Relaxed structures: Si0.125Ge0.875/Si0.71875Ge0.28125 on Si(001)

Each layer is strained to the substrate's lattice, and an alloy is one quasirandom cell.

A superlattice of the two layers (Ge52Si44), relaxed in r2SCAN:
96
Lattice="7.682 0 0 0 7.682 0 0 0 33.8511" pbc="T T T"
Si 0.027 0.013 0.705
Ge 3.811 0.008 0.697
Ge 0.004 3.83 0.688
Ge 3.837 3.834 0.668
Si 1.899 0.015 2.115
Ge 5.783 0.007 2.109
Ge 1.927 3.829 2.14
Ge 5.755 3.835 2.132
Ge 1.915 5.795 3.54
Ge 1.944 1.889 3.577
Ge 5.735 1.915 3.59
Ge 5.765 5.766 3.566
Ge 0.001 1.917 5.014
Si 3.837 1.912 5.01
Ge 0.005 5.765 5.02
Ge 3.835 5.769 5.006
Ge 3.841 0.027 6.442
Ge 3.836 3.814 6.436
Ge -0.001 0.006 6.475
Ge 0.003 3.835 6.469
Ge 1.93 0.009 7.912
Ge 5.752 0.008 7.912
Ge 1.925 3.831 7.918
Ge 5.756 3.832 7.918
Ge 1.945 1.916 9.387
Ge 5.737 1.912 9.392
Ge 1.921 5.765 9.356
Ge 5.761 5.769 9.361
Ge 0.004 1.888 10.828
Si 3.838 1.915 10.809
Ge 0.003 5.796 10.828
Ge 3.838 5.765 10.809
Ge 3.814 0.027 12.247
Ge 3.841 3.812 12.226
Ge 7.681 3.838 12.244
Si 0.023 0.005 12.273
Si 1.901 0.008 13.666
Ge 5.78 0.01 13.669
Ge 1.922 3.835 13.687
Ge 5.759 3.832 13.691
Ge 1.936 1.89 15.118
Ge 1.916 5.794 15.097
Ge 5.764 5.767 15.121
Ge 5.744 1.915 15.154
Si 3.828 1.931 16.549
Ge 0.01 1.912 16.585
Ge 0.004 5.77 16.583
Ge 3.835 5.751 16.561
Si 3.833 3.811 17.942
Si 0.006 0.004 17.999
Ge 3.835 0.034 17.981
Si 0.007 3.837 17.973
Si 1.925 3.835 19.321
Si 5.756 3.811 19.305
Si 1.899 0.005 19.379
Si 5.783 0.03 19.352
Si 1.917 1.94 20.713
Si 5.766 1.931 20.719
Si 1.921 5.74 20.701
Ge 5.761 5.752 20.707
Si 3.836 1.947 22.07
Si 0.006 1.952 22.077
Si 0.03 5.73 22.085
Si 3.812 5.734 22.08
Ge 0.042 0.001 23.46
Si 3.853 3.843 23.454
Si 7.672 3.84 23.461
Ge 3.801 7.679 23.453
Si 5.762 3.847 24.814
Ge 1.922 3.843 24.865
Si 1.927 7.68 24.916
Ge 5.758 7.676 24.865
Si 1.943 1.911 26.26
Ge 5.739 1.962 26.257
Ge 5.765 5.719 26.282
Si 1.919 5.77 26.284
Ge 0.031 1.928 27.67
Si 3.813 1.954 27.652
Si 3.817 5.728 27.657
Si 0.025 5.753 27.674
Ge 3.835 0.002 29.024
Si 3.825 3.84 29.05
Si 0.006 7.659 29.043
Si 0.016 3.863 29.06
Si 5.783 0.018 30.397
Si 1.917 3.846 30.432
Si 5.765 3.824 30.395
Si 1.899 7.677 30.424
Si 1.911 1.915 31.777
Si 5.772 1.914 31.772
Si 1.915 5.767 31.793
Ge 5.768 5.768 31.79
Si 0.003 1.895 33.148
Si 3.839 1.912 33.116
Si 0.027 5.788 33.186
Si 3.815 5.77 33.152
